Relaxed crystal structures

Sc5Ge2Se2 (Cmce), relaxed in r2SCAN:
{"group": "Cmce", "cell": {"a": 13.629, "b": 7.232, "c": 7.224}, "sites": [["Sc", "4a", 0, 0, 0], ["Sc", "16g", 0.133, 0.1638, 0.3361], ["Ge", "8f", 0, 0.1367, 0.6354], ["Se", "8d", 0.2027, 0, 0]]}
